Relaxed surfaces of TbMnSi2 (Cmcm)

Miller indices refer to the conventional cell with roughly a = 4.1 Å, b = 17.3 Å, c = 4.0 Å. A slab's termination, or an adsorbate's site, needn't be the most stable one. Unless it was free, the lattice is the bulk crystal's, which may come from another functional.

A (010) slab (8 Mn, 16 Si and 8 Tb atoms, net moment 0.9 μB), relaxed in r2SCAN with the first 14 atoms held:
32
Lattice="3.9306 0 0 0 7.8738 0 0 0 31.6478" pbc="T T F"
Mn 2.948 0 12.651
Mn 0.983 1.968 12.67
Mn 2.948 3.937 12.651
Mn 0.983 5.905 12.67
Si 2.948 1.968 13.99
Si 2.948 5.905 13.99
Tb 0.983 0 15.257
Tb 0.983 3.937 15.257
Si 2.948 1.968 16.39
Si 2.948 5.905 16.39
Si 0.983 1.968 17.631
Si 0.983 5.905 17.631
Tb 2.948 0 18.764
Tb 2.948 3.937 18.764
Si 2.948 4.669 7.622
Si 2.948 7.142 7.622
Si 0.983 3.995 8.804
Si 0.983 7.815 8.804
Tb 2.948 1.968 9.926
Tb 2.948 5.905 10.317
Si 0.983 0.03 11.267
Si 0.983 3.907 11.267
Si 0.983 1.968 20.026
Si 0.983 5.905 20.026
Mn 0.983 0 21.369
Mn 2.948 1.968 21.358
Mn 0.983 3.937 21.369
Mn 2.948 5.905 21.358
Si 2.948 0 22.788
Si 2.948 3.937 22.788
Tb 0.983 1.968 23.674
Tb 0.983 5.905 23.675

A (150) slab (16 Mn, 32 Si and 16 Tb atoms), relaxed in r2SCAN:
64
Lattice="3.9306 0 0 0 26.2729 0 0 0 24.4915" pbc="T T F"
Si 0.983 0.557 7.697
Si 0.983 13.694 7.697
Mn 2.948 6.12 7.821
Mn 2.948 19.256 7.821
Si 2.948 8.51 7.974
Si 2.948 21.647 7.974
Tb 2.948 2.695 8.421
Tb 0.983 10.6 8.383
Tb 2.948 15.831 8.421
Tb 0.983 23.736 8.383
Si 0.983 5.043 8.614
Si 2.948 12.797 8.625
Si 0.983 18.179 8.614
Si 2.948 25.934 8.625
Mn 0.983 7.518 8.977
Mn 0.983 20.655 8.977
Mn 2.948 8.936 10.347
Mn 2.948 22.073 10.347
Si 0.983 3.497 10.461
Si 0.983 16.633 10.461
Si 2.948 11.326 10.57
Si 2.948 24.462 10.57
Tb 0.983 0.45 10.914
Tb 0.983 13.587 10.914
Tb 2.948 5.704 10.97
Tb 2.948 18.84 10.97
Si 0.983 8.059 11.315
Si 0.983 21.195 11.315
Si 2.948 2.652 11.381
Si 2.948 15.788 11.381
Mn 0.983 10.431 11.582
Mn 0.983 23.568 11.582
Mn 2.948 11.828 12.91
Mn 2.948 24.964 12.91
Si 0.983 6.471 13.111
Si 0.983 19.607 13.111
Si 2.948 1.064 13.177
Si 2.948 14.2 13.177
Tb 0.983 3.419 13.521
Tb 0.983 16.555 13.521
Tb 2.948 8.672 13.578
Tb 2.948 21.809 13.578
Si 0.983 10.933 13.922
Si 0.983 24.07 13.922
Si 2.948 5.626 14.03
Si 2.948 18.762 14.03
Mn 0.983 0.186 14.144
Mn 0.983 13.323 14.144
Mn 2.948 1.604 15.514
Mn 2.948 14.741 15.514
Si 2.948 4.079 15.878
Si 0.983 9.462 15.866
Si 2.948 17.216 15.878
Si 0.983 22.598 15.866
Tb 0.983 6.428 16.07
Tb 2.948 11.659 16.109
Tb 0.983 19.564 16.07
Tb 2.948 24.795 16.109
Si 0.983 0.612 16.518
Si 0.983 13.749 16.518
Mn 0.983 3.003 16.67
Mn 0.983 16.139 16.67
Si 2.948 8.565 16.794
Si 2.948 21.702 16.794

A (061) slab (20 Mn, 40 Si and 20 Tb atoms), relaxed in r2SCAN:
80
Lattice="3.9369 0 0 0 29.3084 0 0 0 25.8972" pbc="T T F"
Si 0 4.369 7.761
Mn 0 6.768 7.787
Si 1.968 19.023 7.761
Mn 1.968 21.422 7.787
Tb 1.968 2.191 8.016
Tb 0 16.845 8.016
Si 0 0.004 8.067
Si 1.968 14.659 8.067
Si 1.968 12.32 8.234
Si 0 26.974 8.234
Si 1.968 7.812 8.673
Tb 0 10.14 8.693
Si 0 22.466 8.673
Tb 1.968 24.795 8.693
Mn 1.968 5.279 8.841
Mn 0 19.933 8.841
Si 0 1.301 10.094
Mn 0 3.706 10.061
Si 1.968 15.955 10.094
Mn 1.968 18.36 10.061
Tb 0 13.718 10.23
Tb 1.968 28.372 10.23
Si 1.968 11.518 10.464
Si 0 26.172 10.464
Si 1.968 9.179 10.653
Si 0 23.833 10.653
Tb 0 6.93 10.972
Tb 1.968 21.584 10.972
Si 1.968 4.551 11.123
Si 0 19.205 11.123
Mn 1.968 2.181 11.23
Mn 0 16.835 11.23
Mn 0 0.626 12.362
Si 1.968 12.917 12.423
Mn 1.968 15.28 12.362
Si 0 27.571 12.423
Tb 0 10.591 12.582
Tb 1.968 25.245 12.582
Si 1.968 8.337 12.849
Si 0 22.991 12.849
Si 1.968 6 13.048
Si 0 20.654 13.048
Tb 0 3.746 13.315
Tb 1.968 18.4 13.315
Si 1.968 1.42 13.474
Mn 0 13.711 13.535
Si 0 16.074 13.474
Mn 1.968 28.365 13.535
Mn 1.968 12.156 14.667
Mn 0 26.81 14.667
Si 1.968 9.786 14.774
Si 0 24.44 14.774
Tb 0 7.407 14.925
Tb 1.968 22.061 14.925
Si 1.968 5.158 15.244
Si 0 19.812 15.244
Si 1.968 2.819 15.433
Si 0 17.473 15.433
Tb 0 0.619 15.667
Tb 1.968 15.273 15.667
Mn 0 10.631 15.836
Si 0 13.036 15.803
Mn 1.968 25.285 15.836
Si 1.968 27.69 15.803
Mn 1.968 9.058 17.057
Mn 0 23.712 17.057
Tb 0 4.196 17.205
Si 1.968 6.525 17.224
Tb 1.968 18.85 17.205
Si 0 21.179 17.224
Si 1.968 2.016 17.663
Si 0 16.671 17.663
Si 0 14.332 17.83
Si 1.968 28.987 17.83
Tb 1.968 12.146 17.881
Tb 0 26.8 17.881
Mn 0 7.569 18.11
Si 0 9.968 18.137
Mn 1.968 22.223 18.11
Si 1.968 24.622 18.137

A (170) slab (20 Mn, 40 Si and 20 Tb atoms, net moment 0.8 μB), relaxed in r2SCAN with the first 40 atoms held:
80
Lattice="3.9306 0 0 0 32.5921 0 0 0 28.0842" pbc="T T F"
Mn 0.983 6.353 11.884
Si 0.983 15.659 11.894
Mn 0.983 22.649 11.884
Si 0.983 31.955 11.894
Tb 2.948 1.632 11.987
Si 0.983 3.973 11.966
Tb 2.948 17.928 11.987
Si 0.983 20.269 11.966
Tb 0.983 12.727 12.85
Tb 0.983 29.023 12.85
Si 2.948 10.386 12.87
Si 2.948 14.997 12.942
Si 2.948 26.682 12.87
Si 2.948 31.293 12.942
Mn 2.948 8.007 12.952
Mn 2.948 24.303 12.952
Si 0.983 2.692 13.996
Mn 0.983 9.682 13.986
Si 0.983 18.988 13.996
Mn 0.983 25.978 13.986
Tb 2.948 4.961 14.089
Si 0.983 7.302 14.068
Tb 2.948 21.257 14.089
Si 0.983 23.598 14.068
Si 2.948 2.029 15.044
Si 2.948 13.715 14.972
Tb 0.983 16.056 14.952
Si 2.948 18.325 15.044
Si 2.948 30.011 14.972
Tb 0.983 32.352 14.952
Mn 2.948 11.336 15.054
Mn 2.948 27.632 15.054
Si 0.983 6.02 16.098
Mn 0.983 13.01 16.088
Si 0.983 22.316 16.098
Mn 0.983 29.306 16.088
Tb 2.948 8.29 16.19
Si 0.983 10.631 16.17
Tb 2.948 24.586 16.19
Si 0.983 26.927 16.17
Si 0.983 25.967 8.029
Si 2.948 20.25 8.581
Si 2.948 24.7 8.579
Tb 0.983 22.425 8.671
Mn 2.948 17.855 8.849
Si 0.983 28.054 9.379
Si 0.983 12.3 9.653
Mn 0.983 19.414 9.73
Si 0.983 16.902 9.809
Tb 2.948 14.534 10.011
Si 2.948 7.2 10.702
Si 2.948 11.576 10.725
Si 2.948 23.393 10.721
Si 2.948 27.987 10.745
Tb 0.983 9.342 10.809
Mn 2.948 4.827 10.941
Mn 2.948 21 10.876
Tb 0.983 25.566 10.954
Tb 0.983 3.161 16.922
Tb 0.983 19.39 17.035
Si 2.948 0.803 17.142
Mn 2.948 14.64 17.147
Si 2.948 17.02 17.057
Si 2.948 21.653 17.162
Mn 2.948 30.891 17.227
Si 2.948 5.424 17.282
Tb 2.948 11.743 18.039
Mn 0.983 16.285 18.147
Mn 0.983 32.458 18.101
Tb 2.948 27.941 18.246
Si 0.983 13.862 18.348
Si 0.983 25.72 18.31
Si 0.983 30.07 18.38
Tb 0.983 22.775 19.033
Si 2.948 20.411 19.236
Mn 2.948 17.901 19.285
Si 2.948 25.001 19.388
Tb 2.948 15.003 20.174
Mn 0.983 19.463 20.188
Si 0.983 17.069 20.45

A (010) slab (12 Mn, 24 Si and 12 Tb atoms), relaxed in r2SCAN:
48
Lattice="5.5632 0 0 -2.7683 8.3447 0 0 0 34.0211" pbc="T T F"
Si 4.869 0.695 7.73
Si 3.526 2.162 8.87
Si -2.119 7.574 8.87
Tb 0.748 2.077 10.084
Tb 3.485 4.868 10.095
Tb 0.658 7.659 10.084
Si 0.703 4.868 11.17
Si 3.52 2.059 11.285
Si -2.114 7.676 11.285
Mn 2.093 3.485 12.616
Mn -0.686 6.251 12.616
Mn 2.087 0.695 12.667
Mn 4.869 0.695 12.663
Mn -0.663 3.499 12.653
Mn 2.07 6.237 12.653
Si 0.703 2.092 13.988
Si 3.485 4.868 13.981
Si 0.704 7.644 13.988
Tb 3.485 2.085 15.252
Tb 0.703 4.868 15.258
Tb -2.078 7.65 15.252
Si 0.702 2.086 16.389
Si 3.485 4.868 16.381
Si 0.705 7.649 16.389
Si 2.087 0.695 17.64
Si -0.693 3.477 17.632
Si 2.099 6.259 17.632
Tb 4.869 0.695 18.763
Tb 2.087 3.478 18.769
Tb -0.681 6.258 18.769
Si 2.087 0.695 20.04
Si -0.694 3.471 20.033
Si 2.1 6.264 20.033
Mn 0.672 2.064 21.368
Mn 3.479 2.078 21.405
Mn 0.703 4.868 21.358
Mn 3.485 4.868 21.354
Mn -2.073 7.657 21.405
Mn 0.734 7.671 21.368
Si 2.052 3.504 22.736
Si -0.645 6.232 22.736
Si 4.869 0.695 22.851
Tb 2.087 0.695 23.927
Tb -0.74 3.486 23.937
Tb 2.146 6.249 23.937
Si 2.046 3.401 25.151
Si -0.64 6.334 25.151
Si 0.703 4.868 26.292
